Relaxed crystal structures

MgSnTe2 (P3m1), relaxed in r2SCAN+rVV10:
{"group": "P3m1", "cell": {"a": 4.5, "c": 7.693}, "sites": [["Te", "1a", 0, 0, 0], ["Mg", "1a", 0, 0, 0.3633], ["Te", "1b", "1/3", "2/3", 0.4968], ["Sn", "1c", "2/3", "1/3", 0.8001]]}

LiMg2InTe3 (P3m1), relaxed in r2SCAN+rVV10:
{"group": "P3m1", "cell": {"a": 4.583, "c": 12.017}, "sites": [["Te", "1a", 0, 0, 0], ["Mg", "1b", "1/3", "2/3", 0.0769], ["Te", "1b", "1/3", "2/3", 0.3137], ["Mg", "1a", 0, 0, 0.3878], ["Li", "1b", "1/3", "2/3", 0.5627], ["Te", "1a", 0, 0, 0.6195], ["In", "1c", "2/3", "1/3", 0.7943]]}

LiTlMg2Te3 (P3m1), relaxed in r2SCAN+rVV10:
{"group": "P3m1", "cell": {"a": 4.589, "c": 12.074}, "sites": [["Te", "1a", 0, 0, 0], ["Mg", "1b", "1/3", "2/3", 0.0769], ["Te", "1b", "1/3", "2/3", 0.3117], ["Mg", "1a", 0, 0, 0.3858], ["Li", "1b", "1/3", "2/3", 0.5616], ["Te", "1a", 0, 0, 0.6155], ["Tl", "1c", "2/3", "1/3", 0.7943]]}

LiMg3InTe4 (P3m1), relaxed in r2SCAN+rVV10:
{"group": "P3m1", "cell": {"a": 4.601, "c": 15.508}, "sites": [["Te", "1a", 0, 0, 0], ["Mg", "1b", "1/3", "2/3", 0.0612], ["Te", "1b", "1/3", "2/3", 0.2431], ["Mg", "1a", 0, 0, 0.2963], ["Te", "1a", 0, 0, 0.4789], ["Mg", "1b", "1/3", "2/3", 0.5372], ["Li", "1a", 0, 0, 0.6755], ["Te", "1b", "1/3", "2/3", 0.7157], ["In", "1c", "2/3", "1/3", 0.85]]}

Mg4GeTe5 (I-4), relaxed in r2SCAN+rVV10:
{"group": "I-4", "cell": {"a": 10.262, "c": 6.497}, "sites": [["Ge", "2a", 0, 0, 0], ["Mg", "8g", 0.4001, 0.1978, -0.0006], ["Te", "8g", 0.2056, 0.1032, 0.2595], ["Te", "2c", 0, 0.5, 0.25]]}

YMg2InTe4 (R3m), relaxed in r2SCAN+rVV10:
{"group": "R3m", "cell": {"a": 4.45, "c": 47.449}, "sites": [["In", "3a", 0, 0, 0], ["Te", "3a", 0, 0, 0.3828], ["Mg", "3a", 0, 0, 0.7393], ["Te", "3a", 0, 0, 0.7977], ["Y", "3a", 0, 0, 0.1666], ["Te", "3a", 0, 0, 0.5356], ["Mg", "3a", 0, 0, 0.5941], ["Te", "3a", 0, 0, 0.284]]}

LaMg2InTe4 (R3m), relaxed in r2SCAN+rVV10:
{"group": "R3m", "cell": {"a": 4.556, "c": 47.649}, "sites": [["In", "3a", 0, 0, 0], ["Te", "3a", 0, 0, 0.382], ["Mg", "3a", 0, 0, 0.737], ["Te", "3a", 0, 0, 0.7952], ["La", "3a", 0, 0, 0.1666], ["Te", "3a", 0, 0, 0.5381], ["Mg", "3a", 0, 0, 0.5963], ["Te", "3a", 0, 0, 0.2847]]}

Tl2Mg3Te4 (Pm), relaxed in r2SCAN+rVV10:
{"group": "Pm", "cell": {"a": 7.843, "b": 4.527, "c": 9.089, "beta": 107.36}, "sites": [["Te", "1a", 0, 0, 0], ["Te", "1b", 0.4788, 0.5, -0.0537], ["Mg", "1a", 0.6738, 0, 0.0839], ["Mg", "1b", 0.2242, 0.5, 0.1027], ["Te", "1a", 0.7802, 0, 0.4003], ["Te", "1b", 0.3101, 0.5, 0.426], ["Mg", "1a", 0.0954, 0, 0.3309], ["Tl", "1a", 0.2054, 0, 0.7073], ["Tl", "1b", 0.7334, 0.5, 0.6315]]}

TlAgMg2Te3 (P3m1), relaxed in r2SCAN:
{"group": "P3m1", "cell": {"a": 4.576, "c": 12.446}, "sites": [["Te", "1a", 0, 0, 0], ["Mg", "1b", "1/3", "2/3", 0.0855], ["Te", "1b", "1/3", "2/3", 0.3062], ["Ag", "1a", 0, 0, 0.3749], ["Mg", "1b", "1/3", "2/3", 0.5279], ["Te", "1a", 0, 0, 0.6162], ["Tl", "1c", "2/3", "1/3", 0.8131]]}

LiTlMg2Te3 (P3m1), relaxed in r2SCAN:
{"group": "P3m1", "cell": {"a": 4.614, "c": 12.171}, "sites": [["Te", "1a", 0, 0, 0], ["Mg", "1b", "1/3", "2/3", 0.0757], ["Te", "1b", "1/3", "2/3", 0.31], ["Mg", "1a", 0, 0, 0.383], ["Li", "1b", "1/3", "2/3", 0.5589], ["Te", "1a", 0, 0, 0.6116], ["Tl", "1c", "2/3", "1/3", 0.7909]]}
